Relaxed structures from a DFT study of the reaction SiH2CH3* → SiH2* + CH3* (decomposition of an adsorbed fragment; the group's CH3 moves to a surface Si atom that is bonded to its site, and its Si atom bonds to a surface Si atom that is bonded to its site) at neighbouring atoms of two dimers in one row (Si-SiH2CH3 and Si-H) on otherwise clean Si(001)-2×1

They can include metastable forms and reference structures, such as a clean host or a free molecule. Learned potentials proposed many of the starting structures, and made any amorphous part.

A slab (CH38Si113), relaxed in r2SCAN+rVV10 with the first 64 atoms held:
152
Lattice="15.3748 0 0 0 15.3748 0 0 0 25" pbc="T T F"
H 1.922 0.789 6
H 5.766 0.789 6
H 9.609 0.789 6
H 13.453 0.789 6
H 1.922 3.055 6
H 5.766 3.055 6
H 9.609 3.055 6
H 13.453 3.055 6
H 1.922 4.633 6
H 5.766 4.633 6
H 9.609 4.633 6
H 13.453 4.633 6
H 1.922 6.899 6
H 5.766 6.899 6
H 9.609 6.899 6
H 13.453 6.899 6
H 1.922 8.476 6
H 5.766 8.476 6
H 9.609 8.476 6
H 13.453 8.476 6
H 1.922 10.742 6
H 5.766 10.742 6
H 9.609 10.742 6
H 13.453 10.742 6
H 1.922 12.32 6
H 5.766 12.32 6
H 9.609 12.32 6
H 13.453 12.32 6
H 1.922 14.586 6
H 5.766 14.586 6
H 9.609 14.586 6
H 13.453 14.586 6
Si 1.922 1.922 6.968
Si 5.766 1.922 6.968
Si 9.609 1.922 6.968
Si 13.453 1.922 6.968
Si 1.922 5.766 6.968
Si 5.766 5.766 6.968
Si 9.609 5.766 6.968
Si 13.453 5.766 6.968
Si 1.922 9.609 6.968
Si 5.766 9.609 6.968
Si 9.609 9.609 6.968
Si 13.453 9.609 6.968
Si 1.922 13.453 6.968
Si 5.766 13.453 6.968
Si 9.609 13.453 6.968
Si 13.453 13.453 6.968
Si 0 1.922 8.327
Si 3.844 1.922 8.327
Si 7.687 1.922 8.327
Si 11.531 1.922 8.327
Si 0 5.766 8.327
Si 3.844 5.766 8.327
Si 7.687 5.766 8.327
Si 11.531 5.766 8.327
Si 0 9.609 8.327
Si 3.844 9.609 8.327
Si 7.687 9.609 8.327
Si 11.531 9.609 8.327
Si 0 13.453 8.327
Si 3.844 13.453 8.327
Si 7.687 13.453 8.327
Si 11.531 13.453 8.327
Si 3.9 0.002 9.677
Si 7.665 0.002 9.681
Si 11.583 -0.001 9.688
Si 15.351 0.001 9.687
Si 3.863 3.843 9.684
Si 7.625 3.846 9.681
Si 11.546 3.843 9.683
Si 15.317 3.842 9.676
Si 3.904 7.686 9.677
Si 7.668 7.69 9.686
Si 11.579 7.691 9.69
Si 15.356 7.688 9.684
Si 3.866 11.532 9.683
Si 7.648 11.523 9.697
Si 11.558 11.528 9.685
Si 15.319 11.532 9.678
Si 1.949 0 10.939
Si 1.893 3.843 10.938
Si 9.58 3.838 10.941
Si 1.952 7.686 10.938
Si 1.897 11.533 10.938
Si 9.624 15.366 10.95
Si 9.627 7.694 10.964
Si 9.613 11.501 10.97
Si 5.784 0.01 11.129
Si 13.473 -0.001 11.145
Si 5.738 3.847 11.141
Si 13.432 3.835 11.126
Si 5.784 7.685 11.134
Si 13.475 7.695 11.137
Si 5.745 11.532 11.135
Si 13.44 11.541 11.135
Si 1.92 1.922 12.265
Si 9.597 1.918 12.276
Si 1.924 5.765 12.265
Si 9.562 5.761 12.257
Si 1.927 9.609 12.263
Si 9.599 9.589 12.333
Si 9.633 13.437 12.258
Si 1.92 13.453 12.267
Si 5.764 1.924 12.548
Si 13.451 1.927 12.549
Si 5.767 5.766 12.549
Si 13.485 5.76 12.519
Si 5.752 9.61 12.537
Si 13.481 9.619 12.539
Si 5.751 13.465 12.527
Si 13.443 13.455 12.556
Si 11.449 5.788 13.736
Si 7.786 13.415 13.749
Si 3.736 1.818 13.799
Si 11.42 1.833 13.801
Si 0.105 2.029 13.802
Si 7.782 2.045 13.816
Si 0.115 5.654 13.805
Si 7.795 5.71 13.789
Si 3.74 5.874 13.8
Si 3.736 9.504 13.799
Si 7.763 9.617 13.789
Si 0.121 9.724 13.802
Si 11.483 9.685 13.828
Si 0.102 13.346 13.799
Si 11.406 13.508 13.789
Si 3.737 13.568 13.8
Si 0.991 -0.001 14.532
Si 8.706 0.034 14.533
Si 2.852 3.847 14.536
Si 10.482 3.834 14.537
Si 0.992 7.688 14.536
Si 2.858 11.537 14.533
Si 10.701 7.719 14.78
Si 8.313 7.673 14.991
Si 8.443 11.527 14.996
Si 10.843 11.582 15.005
Si 8.267 3.881 15.25
Si 10.921 15.366 15.206
Si 3.215 0.005 15.261
Si 0.628 3.84 15.265
Si 3.215 7.689 15.257
Si 0.635 11.537 15.262
H 7.869 11.569 16.373
Si 7.542 7.69 17.215
H 6.732 6.461 17.428
H 6.637 8.864 17.352
H 9.613 6.934 18.344
H 9.537 8.699 18.286
C 8.949 7.794 18.445
H 8.564 7.811 19.466

A slab (CH38Si113), relaxed in r2SCAN+rVV10 with the first 64 atoms held:
152
Lattice="15.3748 0 0 0 15.3748 0 0 0 25" pbc="T T F"
H 1.922 0.789 6
H 5.766 0.789 6
H 9.609 0.789 6
H 13.453 0.789 6
H 1.922 3.055 6
H 5.766 3.055 6
H 9.609 3.055 6
H 13.453 3.055 6
H 1.922 4.633 6
H 5.766 4.633 6
H 9.609 4.633 6
H 13.453 4.633 6
H 1.922 6.899 6
H 5.766 6.899 6
H 9.609 6.899 6
H 13.453 6.899 6
H 1.922 8.476 6
H 5.766 8.476 6
H 9.609 8.476 6
H 13.453 8.476 6
H 1.922 10.742 6
H 5.766 10.742 6
H 9.609 10.742 6
H 13.453 10.742 6
H 1.922 12.32 6
H 5.766 12.32 6
H 9.609 12.32 6
H 13.453 12.32 6
H 1.922 14.586 6
H 5.766 14.586 6
H 9.609 14.586 6
H 13.453 14.586 6
Si 1.922 1.922 6.968
Si 5.766 1.922 6.968
Si 9.609 1.922 6.968
Si 13.453 1.922 6.968
Si 1.922 5.766 6.968
Si 5.766 5.766 6.968
Si 9.609 5.766 6.968
Si 13.453 5.766 6.968
Si 1.922 9.609 6.968
Si 5.766 9.609 6.968
Si 9.609 9.609 6.968
Si 13.453 9.609 6.968
Si 1.922 13.453 6.968
Si 5.766 13.453 6.968
Si 9.609 13.453 6.968
Si 13.453 13.453 6.968
Si 0 1.922 8.327
Si 3.844 1.922 8.327
Si 7.687 1.922 8.327
Si 11.531 1.922 8.327
Si 0 5.766 8.327
Si 3.844 5.766 8.327
Si 7.687 5.766 8.327
Si 11.531 5.766 8.327
Si 0 9.609 8.327
Si 3.844 9.609 8.327
Si 7.687 9.609 8.327
Si 11.531 9.609 8.327
Si 0 13.453 8.327
Si 3.844 13.453 8.327
Si 7.687 13.453 8.327
Si 11.531 13.453 8.327
Si 3.902 0.003 9.677
Si 7.67 0.001 9.685
Si 11.585 -0.001 9.688
Si 15.353 0.001 9.687
Si 3.864 3.843 9.686
Si 7.628 3.845 9.684
Si 11.545 3.842 9.686
Si 15.315 3.842 9.678
Si 3.905 7.686 9.678
Si 7.668 7.688 9.685
Si 11.583 7.689 9.686
Si 15.357 7.687 9.685
Si 3.864 11.532 9.684
Si 7.639 11.529 9.687
Si 11.555 11.531 9.682
Si 15.316 11.532 9.679
Si 1.95 0.001 10.939
Si 1.893 3.843 10.939
Si 1.953 7.686 10.939
Si 1.895 11.532 10.939
Si 9.581 3.846 10.951
Si 9.63 7.693 10.955
Si 9.599 11.517 10.951
Si 9.631 15.37 10.957
Si 5.787 0.01 11.13
Si 13.475 0 11.145
Si 5.74 3.847 11.144
Si 13.429 3.837 11.132
Si 5.786 7.682 11.135
Si 13.476 7.689 11.136
Si 5.744 11.53 11.135
Si 13.434 11.537 11.136
Si 1.921 1.922 12.266
Si 9.604 1.922 12.282
Si 1.925 5.764 12.267
Si 9.576 5.77 12.266
Si 1.926 9.609 12.265
Si 9.607 9.606 12.288
Si 9.635 13.438 12.267
Si 1.921 13.454 12.265
Si 13.471 5.759 12.53
Si 5.76 9.606 12.537
Si 13.469 9.612 12.537
Si 5.748 13.463 12.526
Si 5.765 1.924 12.552
Si 13.452 1.924 12.553
Si 5.774 5.765 12.555
Si 13.45 13.454 12.555
Si 3.736 1.817 13.802
Si 11.426 1.819 13.813
Si 0.107 2.029 13.804
Si 7.785 2.043 13.823
Si 0.111 5.654 13.803
Si 7.808 5.718 13.796
Si 11.435 5.8 13.756
Si 3.743 5.873 13.8
Si 3.741 9.5 13.799
Si 7.789 9.601 13.77
Si 11.445 9.606 13.782
Si 0.114 9.718 13.799
Si 0.106 13.346 13.8
Si 7.782 13.424 13.753
Si 11.417 13.525 13.798
Si 3.735 13.566 13.801
Si 0.993 -0.001 14.535
Si 8.714 0.036 14.539
Si 2.854 3.847 14.537
Si 10.496 3.823 14.541
Si 0.992 7.686 14.534
Si 2.86 11.532 14.532
Si 10.744 7.692 14.945
Si 10.811 11.552 14.908
Si 8.34 7.673 15.008
Si 8.42 11.521 14.988
Si 8.281 3.879 15.243
Si 10.927 15.363 15.235
Si 3.217 0.003 15.263
Si 0.629 3.842 15.265
Si 3.216 7.687 15.258
Si 0.636 11.532 15.258
H 7.887 11.551 16.38
Si 7.467 7.713 17.193
H 6.571 8.898 17.3
H 6.634 6.495 17.384
H 9.435 8.697 18.331
H 9.488 6.934 18.392
C 8.83 7.8 18.473
H 8.414 7.823 19.482

A slab (CH38Si113), relaxed in r2SCAN+rVV10 with the first 64 atoms held:
152
Lattice="15.3748 0 0 0 15.3748 0 0 0 25" pbc="T T F"
H 1.922 0.789 6
H 5.766 0.789 6
H 9.609 0.789 6
H 13.453 0.789 6
H 1.922 3.055 6
H 5.766 3.055 6
H 9.609 3.055 6
H 13.453 3.055 6
H 1.922 4.633 6
H 5.766 4.633 6
H 9.609 4.633 6
H 13.453 4.633 6
H 1.922 6.899 6
H 5.766 6.899 6
H 9.609 6.899 6
H 13.453 6.899 6
H 1.922 8.476 6
H 5.766 8.476 6
H 9.609 8.476 6
H 13.453 8.476 6
H 1.922 10.742 6
H 5.766 10.742 6
H 9.609 10.742 6
H 13.453 10.742 6
H 1.922 12.32 6
H 5.766 12.32 6
H 9.609 12.32 6
H 13.453 12.32 6
H 1.922 14.586 6
H 5.766 14.586 6
H 9.609 14.586 6
H 13.453 14.586 6
Si 1.922 1.922 6.968
Si 5.766 1.922 6.968
Si 9.609 1.922 6.968
Si 13.453 1.922 6.968
Si 1.922 5.766 6.968
Si 5.766 5.766 6.968
Si 9.609 5.766 6.968
Si 13.453 5.766 6.968
Si 1.922 9.609 6.968
Si 5.766 9.609 6.968
Si 9.609 9.609 6.968
Si 13.453 9.609 6.968
Si 1.922 13.453 6.968
Si 5.766 13.453 6.968
Si 9.609 13.453 6.968
Si 13.453 13.453 6.968
Si 0 1.922 8.327
Si 3.844 1.922 8.327
Si 7.687 1.922 8.327
Si 11.531 1.922 8.327
Si 0 5.766 8.327
Si 3.844 5.766 8.327
Si 7.687 5.766 8.327
Si 11.531 5.766 8.327
Si 0 9.609 8.327
Si 3.844 9.609 8.327
Si 7.687 9.609 8.327
Si 11.531 9.609 8.327
Si 0 13.453 8.327
Si 3.844 13.453 8.327
Si 7.687 13.453 8.327
Si 11.531 13.453 8.327
Si 3.863 -0.001 9.688
Si 7.627 -0.001 9.686
Si 11.543 0.002 9.689
Si 15.31 0.001 9.682
Si 3.899 3.841 9.674
Si 7.665 3.845 9.681
Si 11.59 3.844 9.683
Si 15.358 3.842 9.681
Si 3.861 7.688 9.682
Si 7.629 7.69 9.682
Si 11.552 7.689 9.682
Si 15.313 7.688 9.679
Si 3.91 11.533 9.678
Si 7.682 11.525 9.698
Si 11.592 11.528 9.688
Si 15.363 11.533 9.684
Si 1.95 3.843 10.939
Si 9.631 3.837 10.941
Si 1.892 7.689 10.938
Si 9.587 7.706 10.94
Si 1.958 11.536 10.939
Si 1.89 15.373 10.939
Si 9.652 11.521 10.976
Si 9.579 15.363 10.954
Si 13.423 0.001 11.141
Si 5.781 3.83 11.126
Si 13.482 3.837 11.133
Si 5.738 7.696 11.135
Si 13.429 7.694 11.136
Si 5.789 11.54 11.138
Si 13.486 11.543 11.135
Si 5.74 15.365 11.147
Si 9.613 5.777 12.239
Si 1.919 1.921 12.265
Si 9.604 1.923 12.276
Si 1.918 5.766 12.263
Si 1.925 9.612 12.262
Si 9.604 9.585 12.314
Si 1.924 13.455 12.273
Si 9.59 13.451 12.287
Si 5.76 1.919 12.548
Si 5.729 5.755 12.513
Si 13.468 5.763 12.527
Si 5.756 9.619 12.542
Si 13.469 9.622 12.537
Si 13.448 1.923 12.552
Si 5.785 13.45 12.567
Si 13.446 13.459 12.552
Si 7.76 5.789 13.73
Si 0.104 1.813 13.801
Si 7.779 1.792 13.814
Si 3.732 2.025 13.8
Si 11.418 2.028 13.805
Si 3.727 5.655 13.804
Si 11.437 5.661 13.759
Si 0.107 5.873 13.799
Si 0.113 9.509 13.795
Si 7.778 9.648 13.786
Si 3.735 9.722 13.801
Si 11.474 9.772 13.83
Si 3.746 13.345 13.804
Si 11.419 13.356 13.805
Si 7.819 13.485 13.812
Si 0.101 13.564 13.803
Si 0.988 3.842 14.533
Si 8.687 3.805 14.533
Si 2.85 7.691 14.53
Si 10.714 7.724 14.529
Si 0.99 11.539 14.538
Si 2.853 15.369 14.537
Si 10.521 15.372 14.53
Si 8.376 7.695 14.968
Si 8.444 11.548 15.013
Si 10.908 3.863 15.243
Si 8.303 15.34 15.232
Si 0.627 0.001 15.262
Si 3.211 3.839 15.262
Si 0.625 7.692 15.255
Si 3.213 11.534 15.263
Si 10.876 11.561 15.267
H 7.806 11.532 16.365
Si 7.892 7.612 17.259
H 6.474 8.025 17.442
H 8.021 6.195 17.698
H 9.02 9.747 17.829
H 10.094 8.37 18.091
C 9.066 8.722 18.2
H 8.821 8.733 19.263

A slab (CH38Si113), relaxed in r2SCAN+rVV10 with the first 64 atoms held:
152
Lattice="15.3748 0 0 0 15.3748 0 0 0 25" pbc="T T F"
H 1.922 0.789 6
H 5.766 0.789 6
H 9.609 0.789 6
H 13.453 0.789 6
H 1.922 3.055 6
H 5.766 3.055 6
H 9.609 3.055 6
H 13.453 3.055 6
H 1.922 4.633 6
H 5.766 4.633 6
H 9.609 4.633 6
H 13.453 4.633 6
H 1.922 6.899 6
H 5.766 6.899 6
H 9.609 6.899 6
H 13.453 6.899 6
H 1.922 8.476 6
H 5.766 8.476 6
H 9.609 8.476 6
H 13.453 8.476 6
H 1.922 10.742 6
H 5.766 10.742 6
H 9.609 10.742 6
H 13.453 10.742 6
H 1.922 12.32 6
H 5.766 12.32 6
H 9.609 12.32 6
H 13.453 12.32 6
H 1.922 14.586 6
H 5.766 14.586 6
H 9.609 14.586 6
H 13.453 14.586 6
Si 1.922 1.922 6.968
Si 5.766 1.922 6.968
Si 9.609 1.922 6.968
Si 13.453 1.922 6.968
Si 1.922 5.766 6.968
Si 5.766 5.766 6.968
Si 9.609 5.766 6.968
Si 13.453 5.766 6.968
Si 1.922 9.609 6.968
Si 5.766 9.609 6.968
Si 9.609 9.609 6.968
Si 13.453 9.609 6.968
Si 1.922 13.453 6.968
Si 5.766 13.453 6.968
Si 9.609 13.453 6.968
Si 13.453 13.453 6.968
Si 0 1.922 8.327
Si 3.844 1.922 8.327
Si 7.687 1.922 8.327
Si 11.531 1.922 8.327
Si 0 5.766 8.327
Si 3.844 5.766 8.327
Si 7.687 5.766 8.327
Si 11.531 5.766 8.327
Si 0 9.609 8.327
Si 3.844 9.609 8.327
Si 7.687 9.609 8.327
Si 11.531 9.609 8.327
Si 0 13.453 8.327
Si 3.844 13.453 8.327
Si 7.687 13.453 8.327
Si 11.531 13.453 8.327
Si 3.898 0.003 9.674
Si 7.664 -0.001 9.68
Si 11.587 -0.002 9.684
Si 15.356 0.002 9.681
Si 3.864 3.844 9.689
Si 7.627 3.844 9.685
Si 11.545 3.841 9.686
Si 15.311 3.843 9.682
Si 3.91 7.685 9.678
Si 7.682 7.694 9.699
Si 11.59 7.692 9.69
Si 15.364 7.685 9.684
Si 3.862 11.53 9.682
Si 7.63 11.528 9.682
Si 11.552 11.529 9.682
Si 15.314 11.53 9.678
Si 1.948 0.002 10.938
Si 9.627 0.004 10.944
Si 1.891 3.846 10.941
Si 9.581 3.853 10.948
Si 1.958 7.684 10.94
Si 1.893 11.529 10.937
Si 9.588 11.51 10.942
Si 9.65 7.7 10.98
Si 5.781 0.013 11.125
Si 13.48 0.007 11.133
Si 13.424 3.844 11.138
Si 5.741 3.854 11.148
Si 5.788 7.677 11.137
Si 13.486 7.677 11.135
Si 5.74 11.522 11.137
Si 13.429 11.525 11.135
Si 9.611 13.437 12.243
Si 1.917 1.923 12.266
Si 9.602 1.922 12.275
Si 1.926 5.765 12.275
Si 9.594 5.763 12.28
Si 1.924 9.608 12.264
Si 9.598 9.636 12.324
Si 1.917 13.453 12.26
Si 5.76 1.924 12.547
Si 13.448 1.923 12.549
Si 5.755 9.597 12.542
Si 13.47 9.599 12.535
Si 5.731 13.464 12.515
Si 13.468 13.456 12.527
Si 5.787 5.77 12.568
Si 13.445 5.759 12.55
Si 7.76 13.429 13.738
Si 3.732 1.82 13.799
Si 11.418 1.822 13.8
Si 0.1 2.028 13.803
Si 7.778 2.05 13.813
Si 0.1 5.655 13.8
Si 7.827 5.736 13.801
Si 3.749 5.876 13.808
Si 11.418 5.862 13.802
Si 3.735 9.496 13.802
Si 11.477 9.454 13.829
Si 7.77 9.554 13.796
Si 0.112 9.712 13.795
Si 0.107 13.345 13.798
Si 3.726 13.565 13.799
Si 11.437 13.556 13.759
Si 0.988 0.001 14.533
Si 8.696 0.039 14.529
Si 10.52 3.85 14.528
Si 2.855 3.851 14.538
Si 0.987 7.681 14.532
Si 2.852 11.529 14.528
Si 10.732 11.497 14.554
Si 8.428 7.66 15.039
Si 8.385 11.512 14.951
Si 8.299 3.879 15.228
Si 10.916 15.361 15.238
Si 3.212 0.005 15.259
Si 0.629 3.843 15.257
Si 3.205 7.687 15.261
Si 10.868 7.661 15.253
Si 0.628 11.528 15.254
H 8.036 11.582 16.398
H 6.055 6.943 16.953
Si 7.383 7.594 17.142
H 7.128 8.99 17.599
H 8.573 5.639 18.085
C 8.403 6.668 18.408
H 9.374 7.146 18.545
H 7.889 6.646 19.371

A slab (CH38Si113), relaxed in r2SCAN+rVV10 with the first 64 atoms held:
152
Lattice="15.3748 0 0 0 15.3748 0 0 0 25" pbc="T T F"
H 1.922 0.789 6
H 5.766 0.789 6
H 9.609 0.789 6
H 13.453 0.789 6
H 1.922 3.055 6
H 5.766 3.055 6
H 9.609 3.055 6
H 13.453 3.055 6
H 1.922 4.633 6
H 5.766 4.633 6
H 9.609 4.633 6
H 13.453 4.633 6
H 1.922 6.899 6
H 5.766 6.899 6
H 9.609 6.899 6
H 13.453 6.899 6
H 1.922 8.476 6
H 5.766 8.476 6
H 9.609 8.476 6
H 13.453 8.476 6
H 1.922 10.742 6
H 5.766 10.742 6
H 9.609 10.742 6
H 13.453 10.742 6
H 1.922 12.32 6
H 5.766 12.32 6
H 9.609 12.32 6
H 13.453 12.32 6
H 1.922 14.586 6
H 5.766 14.586 6
H 9.609 14.586 6
H 13.453 14.586 6
Si 1.922 1.922 6.968
Si 5.766 1.922 6.968
Si 9.609 1.922 6.968
Si 13.453 1.922 6.968
Si 1.922 5.766 6.968
Si 5.766 5.766 6.968
Si 9.609 5.766 6.968
Si 13.453 5.766 6.968
Si 1.922 9.609 6.968
Si 5.766 9.609 6.968
Si 9.609 9.609 6.968
Si 13.453 9.609 6.968
Si 1.922 13.453 6.968
Si 5.766 13.453 6.968
Si 9.609 13.453 6.968
Si 13.453 13.453 6.968
Si 0 1.922 8.327
Si 3.844 1.922 8.327
Si 7.687 1.922 8.327
Si 11.531 1.922 8.327
Si 0 5.766 8.327
Si 3.844 5.766 8.327
Si 7.687 5.766 8.327
Si 11.531 5.766 8.327
Si 0 9.609 8.327
Si 3.844 9.609 8.327
Si 7.687 9.609 8.327
Si 11.531 9.609 8.327
Si 0 13.453 8.327
Si 3.844 13.453 8.327
Si 7.687 13.453 8.327
Si 11.531 13.453 8.327
Si 3.901 0.002 9.677
Si 7.67 0.001 9.684
Si 11.585 -0.001 9.688
Si 15.353 0.001 9.686
Si 3.865 3.843 9.686
Si 7.628 3.845 9.685
Si 11.547 3.842 9.685
Si 15.316 3.842 9.678
Si 3.904 7.686 9.678
Si 7.666 7.688 9.684
Si 11.581 7.69 9.687
Si 15.357 7.687 9.685
Si 3.865 11.531 9.684
Si 7.64 11.528 9.689
Si 11.555 11.53 9.683
Si 15.317 11.532 9.679
Si 1.949 0.001 10.939
Si 1.894 3.844 10.939
Si 9.584 3.842 10.95
Si 1.952 7.686 10.94
Si 1.895 11.532 10.938
Si 9.627 7.695 10.954
Si 9.6 11.515 10.955
Si 9.63 15.367 10.956
Si 5.786 0.01 11.129
Si 13.475 -0.001 11.145
Si 5.741 3.848 11.146
Si 13.43 3.836 11.13
Si 5.785 7.682 11.135
Si 13.476 7.689 11.135
Si 5.745 11.529 11.137
Si 13.434 11.539 11.135
Si 1.921 1.922 12.266
Si 9.604 1.919 12.281
Si 1.926 5.765 12.268
Si 9.576 5.769 12.261
Si 1.924 9.61 12.265
Si 9.604 9.604 12.294
Si 9.638 13.437 12.267
Si 1.921 13.454 12.265
Si 5.763 1.922 12.55
Si 13.473 5.758 12.528
Si 5.759 9.605 12.54
Si 13.469 9.614 12.535
Si 5.749 13.464 12.526
Si 13.452 1.924 12.552
Si 5.774 5.767 12.557
Si 13.449 13.454 12.555
Si 3.735 1.818 13.802
Si 11.426 1.818 13.812
Si 0.106 2.03 13.803
Si 7.784 2.036 13.817
Si 0.111 5.654 13.802
Si 7.811 5.716 13.794
Si 11.438 5.795 13.753
Si 3.743 5.875 13.804
Si 3.738 9.501 13.799
Si 7.786 9.6 13.781
Si 11.446 9.616 13.779
Si 0.111 9.722 13.798
Si 0.106 13.346 13.799
Si 7.784 13.421 13.751
Si 11.417 13.523 13.8
Si 3.735 13.567 13.8
Si 0.991 0 14.535
Si 8.715 0.032 14.538
Si 2.854 3.848 14.538
Si 10.494 3.821 14.541
Si 0.987 7.689 14.53
Si 2.858 11.533 14.532
Si 10.749 7.695 14.93
Si 10.814 11.554 14.92
Si 8.349 7.668 15.011
Si 8.423 11.524 14.992
Si 8.277 3.872 15.236
Si 10.928 15.363 15.235
Si 3.215 0.004 15.263
Si 0.629 3.842 15.265
Si 3.207 7.689 15.257
Si 0.635 11.534 15.259
H 7.884 11.566 16.381
H 6.162 6.992 17.134
Si 7.517 7.607 17.206
H 7.353 9.006 17.689
H 8.76 5.617 17.999
C 8.637 6.642 18.353
H 9.623 7.106 18.411
H 8.213 6.609 19.358

A slab (CH38Si113), relaxed in r2SCAN+rVV10 with the first 64 atoms held:
152
Lattice="15.3748 0 0 0 15.3748 0 0 0 25" pbc="T T F"
H 1.922 0.789 6
H 5.766 0.789 6
H 9.609 0.789 6
H 13.453 0.789 6
H 1.922 3.055 6
H 5.766 3.055 6
H 9.609 3.055 6
H 13.453 3.055 6
H 1.922 4.633 6
H 5.766 4.633 6
H 9.609 4.633 6
H 13.453 4.633 6
H 1.922 6.899 6
H 5.766 6.899 6
H 9.609 6.899 6
H 13.453 6.899 6
H 1.922 8.476 6
H 5.766 8.476 6
H 9.609 8.476 6
H 13.453 8.476 6
H 1.922 10.742 6
H 5.766 10.742 6
H 9.609 10.742 6
H 13.453 10.742 6
H 1.922 12.32 6
H 5.766 12.32 6
H 9.609 12.32 6
H 13.453 12.32 6
H 1.922 14.586 6
H 5.766 14.586 6
H 9.609 14.586 6
H 13.453 14.586 6
Si 1.922 1.922 6.968
Si 5.766 1.922 6.968
Si 9.609 1.922 6.968
Si 13.453 1.922 6.968
Si 1.922 5.766 6.968
Si 5.766 5.766 6.968
Si 9.609 5.766 6.968
Si 13.453 5.766 6.968
Si 1.922 9.609 6.968
Si 5.766 9.609 6.968
Si 9.609 9.609 6.968
Si 13.453 9.609 6.968
Si 1.922 13.453 6.968
Si 5.766 13.453 6.968
Si 9.609 13.453 6.968
Si 13.453 13.453 6.968
Si 0 1.922 8.327
Si 3.844 1.922 8.327
Si 7.687 1.922 8.327
Si 11.531 1.922 8.327
Si 0 5.766 8.327
Si 3.844 5.766 8.327
Si 7.687 5.766 8.327
Si 11.531 5.766 8.327
Si 0 9.609 8.327
Si 3.844 9.609 8.327
Si 7.687 9.609 8.327
Si 11.531 9.609 8.327
Si 0 13.453 8.327
Si 3.844 13.453 8.327
Si 7.687 13.453 8.327
Si 11.531 13.453 8.327
Si 3.899 0.003 9.674
Si 7.664 -0.001 9.682
Si 11.587 -0.001 9.685
Si 15.356 0.002 9.681
Si 3.864 3.844 9.688
Si 7.627 3.845 9.685
Si 11.545 3.841 9.686
Si 15.311 3.843 9.682
Si 3.909 7.685 9.678
Si 7.681 7.694 9.699
Si 11.589 7.692 9.69
Si 15.363 7.685 9.684
Si 3.862 11.53 9.682
Si 7.629 11.528 9.682
Si 11.552 11.529 9.682
Si 15.314 11.53 9.678
Si 1.949 0.003 10.937
Si 9.628 0.004 10.947
Si 1.892 3.847 10.94
Si 9.582 3.853 10.948
Si 1.958 7.683 10.94
Si 1.893 11.529 10.937
Si 9.587 11.51 10.941
Si 9.649 7.7 10.98
Si 5.781 0.014 11.125
Si 13.48 0.007 11.134
Si 13.424 3.843 11.139
Si 5.741 3.854 11.147
Si 5.788 7.677 11.137
Si 13.486 7.676 11.135
Si 5.739 11.523 11.136
Si 13.429 11.526 11.135
Si 9.612 13.436 12.245
Si 1.92 1.923 12.264
Si 9.602 1.923 12.277
Si 1.926 5.764 12.274
Si 9.593 5.763 12.28
Si 1.924 9.608 12.264
Si 9.596 9.637 12.323
Si 1.918 13.453 12.259
Si 5.76 1.925 12.546
Si 5.753 9.598 12.54
Si 13.471 9.599 12.534
Si 5.729 13.463 12.513
Si 13.469 13.456 12.528
Si 13.449 1.922 12.551
Si 5.786 5.77 12.568
Si 13.448 5.758 12.55
Si 7.757 13.429 13.737
Si 3.733 1.82 13.798
Si 11.419 1.82 13.805
Si 0.105 2.031 13.8
Si 7.777 2.052 13.813
Si 0.102 5.653 13.802
Si 7.826 5.735 13.801
Si 3.748 5.876 13.807
Si 11.42 5.856 13.799
Si 3.734 9.497 13.802
Si 11.476 9.455 13.826
Si 7.767 9.555 13.795
Si 0.112 9.712 13.796
Si 0.109 13.346 13.797
Si 3.725 13.566 13.799
Si 11.439 13.554 13.762
Si 0.991 0.002 14.532
Si 8.689 0.039 14.528
Si 10.518 3.848 14.531
Si 2.855 3.85 14.538
Si 0.988 7.68 14.534
Si 2.852 11.529 14.529
Si 10.729 11.496 14.553
Si 8.423 7.661 15.036
Si 8.382 11.512 14.951
Si 8.297 3.88 15.232
Si 10.862 7.659 15.24
Si 10.907 15.358 15.237
Si 3.214 0.006 15.261
Si 0.629 3.842 15.262
Si 3.208 7.686 15.263
Si 0.628 11.529 15.254
H 8.035 11.581 16.398
H 6.117 6.849 17.006
Si 7.409 7.578 17.154
H 7.084 8.967 17.587
H 8.75 5.723 18.097
C 8.507 6.739 18.416
H 9.442 7.288 18.536
H 8.009 6.684 19.386
